Relaxed structures from a DFT study of SiHCl3 adsorbed on Si-terminated C54-TiSi2(111)

They can include metastable forms and reference structures, such as a clean host or a free molecule. Learned potentials proposed many of the starting structures, and made any amorphous part.

A slab (Cl3HSi49Ti24), relaxed in rev-vdW-DF2 with the first 30 atoms held:
77
Lattice="11.8869 0 0 -3.2621 11.4608 0 0 0 25" pbc="T T F"
Si 0.07 2.651 6
Si 6.014 2.651 6
Si 2.945 6.471 6
Si 8.889 6.471 6
Si -0.123 10.292 6
Si 5.82 10.292 6
Si 3.042 1.896 6.934
Si 8.986 1.896 6.934
Si -0.026 5.716 6.934
Si 5.917 5.716 6.934
Si 2.849 9.536 6.934
Si 8.792 9.536 6.934
Ti 5.072 0.384 7.256
Ti 11.016 0.384 7.256
Ti 2.004 4.204 7.256
Ti 7.947 4.204 7.256
Ti -1.065 8.024 7.256
Ti 4.879 8.024 7.256
Ti -0.968 3.448 8.19
Ti 4.975 3.448 8.19
Ti 1.907 7.269 8.19
Ti 7.85 7.269 8.19
Ti -1.162 11.089 8.19
Ti 4.782 11.089 8.19
Si 1.062 1.936 8.512
Si 7.005 1.936 8.512
Si 3.937 5.757 8.512
Si 9.88 5.757 8.512
Si 0.868 9.577 8.512
Si 6.812 9.577 8.512
Si -2.159 8.87 9.442
Si 3.993 1.21 9.459
Si 9.938 1.212 9.457
Si 0.928 5.028 9.458
Si 6.863 5.025 9.454
Si 3.808 8.858 9.452
Si 8.855 3.447 9.723
Si 2.927 3.457 9.742
Si -0.173 7.276 9.736
Si 5.804 7.279 9.735
Si 2.727 11.095 9.725
Si 8.673 11.107 9.737
Si -0.043 2.689 10.543
Si 5.887 2.701 10.546
Si 2.874 6.546 10.522
Si 8.768 6.55 10.517
Si -0.256 10.326 10.526
Si 5.693 10.348 10.542
Ti 1.994 1.173 11.147
Ti 7.933 1.186 11.12
Ti -1.099 4.984 11.103
Ti 4.872 5.01 11.148
Ti 1.817 8.836 11.127
Ti 7.725 8.832 11.124
Ti 10.868 0.447 11.897
Ti 4.946 0.455 11.888
Ti 1.871 4.26 11.906
Ti 7.792 4.252 11.892
Ti 4.737 8.097 11.888
Ti -1.194 8.081 12.004
Si 9.749 2.741 12.247
Si 0.746 6.527 12.166
Si 3.821 2.746 12.26
Si 6.704 6.586 12.275
Si -2.334 10.378 12.254
Si 3.627 10.399 12.273
Si 9.03 6.321 12.845
Si 0.187 2.637 12.907
Si 6.149 2.603 12.914
Si 3.058 6.444 12.893
Si 5.966 10.239 12.903
Si 0.014 10.315 12.883
H -0.097 7.407 13.339
Si -1.57 8.054 14.607
Cl 8.556 8.884 15.4
Cl -1.427 6.192 15.609
Cl -0.078 9.159 15.664

A slab (Cl3HSi49Ti24), relaxed in rev-vdW-DF2 with the first 30 atoms held:
77
Lattice="11.8869 0 0 -3.2621 11.4608 0 0 0 25" pbc="T T F"
Si 0.07 2.651 6
Si 6.014 2.651 6
Si 2.945 6.471 6
Si 8.889 6.471 6
Si -0.123 10.292 6
Si 5.82 10.292 6
Si 3.042 1.896 6.934
Si 8.986 1.896 6.934
Si -0.026 5.716 6.934
Si 5.917 5.716 6.934
Si 2.849 9.536 6.934
Si 8.792 9.536 6.934
Ti 5.072 0.384 7.256
Ti 11.016 0.384 7.256
Ti 2.004 4.204 7.256
Ti 7.947 4.204 7.256
Ti -1.065 8.024 7.256
Ti 4.879 8.024 7.256
Ti -0.968 3.448 8.19
Ti 4.975 3.448 8.19
Ti 1.907 7.269 8.19
Ti 7.85 7.269 8.19
Ti -1.162 11.089 8.19
Ti 4.782 11.089 8.19
Si 1.062 1.936 8.512
Si 7.005 1.936 8.512
Si 3.937 5.757 8.512
Si 9.88 5.757 8.512
Si 0.868 9.577 8.512
Si 6.812 9.577 8.512
Si 3.997 1.211 9.458
Si 9.941 1.21 9.458
Si 0.929 5.031 9.459
Si 6.873 5.031 9.458
Si -2.14 8.851 9.459
Si 3.803 8.851 9.457
Si 2.921 3.453 9.737
Si 8.864 3.452 9.736
Si -0.148 7.272 9.735
Si 5.795 7.273 9.735
Si 2.728 11.093 9.735
Si 8.67 11.094 9.736
Si -0.049 2.702 10.54
Si 5.893 2.703 10.535
Si 2.826 6.523 10.54
Si 8.77 6.523 10.539
Si -0.244 10.343 10.534
Si 5.7 10.343 10.538
Ti 1.993 1.184 11.131
Ti 7.935 1.184 11.127
Ti -1.076 5.004 11.129
Ti 4.868 5.005 11.129
Ti 1.798 8.824 11.127
Ti 7.742 8.824 11.129
Ti 10.867 0.45 11.9
Ti 4.925 0.451 11.897
Ti 1.856 4.27 11.901
Ti 7.801 4.272 11.899
Ti -1.212 8.089 11.9
Ti 4.733 8.09 11.899
Si 3.807 2.753 12.266
Si 9.749 2.751 12.266
Si 0.739 6.572 12.264
Si 6.682 6.571 12.263
Si -2.332 10.392 12.265
Si 3.614 10.392 12.253
Si 0.199 2.606 12.9
Si 6.142 2.613 12.893
Si 3.075 6.429 12.9
Si 9.018 6.427 12.899
Si 0.005 10.244 12.891
Si 5.946 10.248 12.897
Cl 2.714 9.411 15.834
Cl 7.739 0.79 15.9
Cl 4.404 0.892 16.069
Si 2.811 11.301 16.612
H 2.883 11.223 18.084

A slab (Cl3HSi49Ti24), relaxed in rev-vdW-DF2 with the first 30 atoms held:
77
Lattice="11.8869 0 0 -3.2621 11.4608 0 0 0 25" pbc="T T F"
Si 0.07 2.651 6
Si 6.014 2.651 6
Si 2.945 6.471 6
Si 8.889 6.471 6
Si -0.123 10.292 6
Si 5.82 10.292 6
Si 3.042 1.896 6.934
Si 8.986 1.896 6.934
Si -0.026 5.716 6.934
Si 5.917 5.716 6.934
Si 2.849 9.536 6.934
Si 8.792 9.536 6.934
Ti 5.072 0.384 7.256
Ti 11.016 0.384 7.256
Ti 2.004 4.204 7.256
Ti 7.947 4.204 7.256
Ti -1.065 8.024 7.256
Ti 4.879 8.024 7.256
Ti -0.968 3.448 8.19
Ti 4.975 3.448 8.19
Ti 1.907 7.269 8.19
Ti 7.85 7.269 8.19
Ti -1.162 11.089 8.19
Ti 4.782 11.089 8.19
Si 1.062 1.936 8.512
Si 7.005 1.936 8.512
Si 3.937 5.757 8.512
Si 9.88 5.757 8.512
Si 0.868 9.577 8.512
Si 6.812 9.577 8.512
Si 9.921 1.229 9.442
Si 4.002 1.217 9.451
Si 0.924 5.03 9.459
Si 6.869 5.032 9.457
Si -2.14 8.848 9.458
Si 3.794 8.845 9.454
Si 2.92 3.454 9.725
Si 8.867 3.466 9.737
Si -0.142 7.277 9.742
Si 5.787 7.268 9.723
Si 2.735 11.099 9.735
Si 8.645 11.096 9.736
Si -0.062 2.686 10.526
Si 5.887 2.707 10.542
Si 2.818 6.522 10.546
Si 8.776 6.509 10.543
Si -0.195 10.366 10.522
Si 5.699 10.37 10.517
Ti 2.011 1.195 11.127
Ti 7.918 1.192 11.124
Ti -1.075 4.993 11.147
Ti 4.864 5.006 11.12
Ti 1.804 8.83 11.148
Ti 7.719 8.804 11.103
Ti 4.931 0.456 11.888
Ti 1.877 4.275 11.888
Ti 7.799 4.267 11.897
Ti -1.197 8.08 11.906
Ti 4.724 8.073 11.892
Ti 10.886 0.441 12.005
Si 6.68 6.561 12.247
Si -2.323 10.347 12.166
Si 9.745 2.738 12.254
Si 3.821 2.758 12.273
Si 0.752 6.566 12.26
Si 3.636 10.406 12.275
Si 5.962 10.142 12.845
Si 6.16 2.598 12.903
Si 0.207 2.675 12.882
Si 3.081 6.424 12.914
Si 9.006 6.457 12.907
Si -0.01 10.264 12.893
H -3.163 11.23 13.339
Si 10.51 0.413 14.609
Cl 8.751 1.247 15.401
Cl 7.384 10.009 15.608
Cl 0.119 1.511 15.666

A slab (Cl3HSi49Ti24), relaxed in rev-vdW-DF2 with the first 30 atoms held:
77
Lattice="11.8869 0 0 -3.2621 11.4608 0 0 0 25" pbc="T T F"
Si 0.07 2.651 6
Si 6.014 2.651 6
Si 2.945 6.471 6
Si 8.889 6.471 6
Si -0.123 10.292 6
Si 5.82 10.292 6
Si 3.042 1.896 6.934
Si 8.986 1.896 6.934
Si -0.026 5.716 6.934
Si 5.917 5.716 6.934
Si 2.849 9.536 6.934
Si 8.792 9.536 6.934
Ti 5.072 0.384 7.256
Ti 11.016 0.384 7.256
Ti 2.004 4.204 7.256
Ti 7.947 4.204 7.256
Ti -1.065 8.024 7.256
Ti 4.879 8.024 7.256
Ti -0.968 3.448 8.19
Ti 4.975 3.448 8.19
Ti 1.907 7.269 8.19
Ti 7.85 7.269 8.19
Ti -1.162 11.089 8.19
Ti 4.782 11.089 8.19
Si 1.062 1.936 8.512
Si 7.005 1.936 8.512
Si 3.937 5.757 8.512
Si 9.88 5.757 8.512
Si 0.868 9.577 8.512
Si 6.812 9.577 8.512
Si 3.997 1.211 9.459
Si 9.941 1.211 9.458
Si 0.928 5.032 9.457
Si 6.872 5.031 9.459
Si -2.14 8.853 9.458
Si 3.804 8.851 9.458
Si 2.92 3.453 9.736
Si 8.864 3.453 9.737
Si -0.149 7.273 9.734
Si 5.795 7.273 9.735
Si 2.727 11.093 9.736
Si 8.67 11.094 9.735
Si -0.05 2.702 10.534
Si 5.895 2.703 10.541
Si 2.824 6.523 10.533
Si 8.769 6.523 10.538
Si -0.243 10.343 10.539
Si 5.701 10.344 10.539
Ti 1.992 1.185 11.13
Ti 7.936 1.185 11.128
Ti -1.076 5.004 11.127
Ti 4.866 5.006 11.13
Ti 1.799 8.825 11.129
Ti 7.742 8.825 11.127
Ti 4.925 0.45 11.901
Ti 10.868 0.45 11.899
Ti 1.857 4.272 11.9
Ti 7.799 4.271 11.9
Ti -1.214 8.091 11.898
Ti 4.734 8.094 11.898
Si 3.809 2.752 12.258
Si 9.748 2.753 12.267
Si 0.739 6.573 12.254
Si 6.682 6.573 12.264
Si -2.331 10.392 12.263
Si 3.613 10.393 12.264
Si 0.196 2.607 12.89
Si 6.143 2.608 12.901
Si 3.072 6.438 12.89
Si 9.018 6.427 12.897
Si 0.005 10.247 12.899
Si 5.949 10.25 12.899
Cl -1.13 4.758 15.864
Cl 2.186 4.385 16.049
Cl 0.845 7.449 16.018
Si 0.595 5.521 16.656
H 0.512 5.499 18.129

A slab (Cl3HSi49Ti24), relaxed in rev-vdW-DF2 with the first 30 atoms held:
77
Lattice="11.8869 0 0 -3.2621 11.4608 0 0 0 25" pbc="T T F"
Si 0.07 2.651 6
Si 6.014 2.651 6
Si 2.945 6.471 6
Si 8.889 6.471 6
Si -0.123 10.292 6
Si 5.82 10.292 6
Si 3.042 1.896 6.934
Si 8.986 1.896 6.934
Si -0.026 5.716 6.934
Si 5.917 5.716 6.934
Si 2.849 9.536 6.934
Si 8.792 9.536 6.934
Ti 5.072 0.384 7.256
Ti 11.016 0.384 7.256
Ti 2.004 4.204 7.256
Ti 7.947 4.204 7.256
Ti -1.065 8.024 7.256
Ti 4.879 8.024 7.256
Ti -0.968 3.448 8.19
Ti 4.975 3.448 8.19
Ti 1.907 7.269 8.19
Ti 7.85 7.269 8.19
Ti -1.162 11.089 8.19
Ti 4.782 11.089 8.19
Si 1.062 1.936 8.512
Si 7.005 1.936 8.512
Si 3.937 5.757 8.512
Si 9.88 5.757 8.512
Si 0.868 9.577 8.512
Si 6.812 9.577 8.512
Si 6.853 5.049 9.442
Si 3.988 1.205 9.454
Si 9.941 1.208 9.459
Si 0.933 5.037 9.452
Si -2.144 8.851 9.459
Si 3.801 8.853 9.457
Si 2.929 3.459 9.735
Si 8.838 3.455 9.734
Si -0.148 7.275 9.725
Si 5.798 7.287 9.738
Si 2.718 11.087 9.723
Si 8.677 11.098 9.742
Si -0.001 2.726 10.522
Si 5.891 2.728 10.516
Si 2.819 6.527 10.543
Si 8.757 6.507 10.526
Si -0.251 10.342 10.546
Si 5.707 10.329 10.544
Ti 1.997 1.19 11.147
Ti 7.913 1.164 11.103
Ti -1.058 5.015 11.127
Ti 4.851 5.012 11.125
Ti 1.795 8.827 11.12
Ti 7.744 8.813 11.147
Ti 4.918 0.433 11.892
Ti 10.883 0.44 11.906
Ti 1.862 4.276 11.888
Ti -1.192 8.096 11.888
Ti 4.73 8.087 11.897
Ti 7.819 4.261 12.004
Si 9.759 2.706 12.163
Si 3.612 10.382 12.247
Si 3.828 2.765 12.276
Si 0.752 6.579 12.271
Si 6.676 6.559 12.253
Si -2.316 10.387 12.262
Si 6.154 2.506 12.845
Si 0.184 2.622 12.894
Si 3.091 6.418 12.904
Si 9.027 6.492 12.881
Si 0.014 10.244 12.914
Si 5.936 10.278 12.908
H 8.915 3.586 13.338
Si 7.457 4.222 14.612
Cl 5.704 5.065 15.408
Cl 7.586 2.349 15.597
Cl 8.961 5.303 15.671
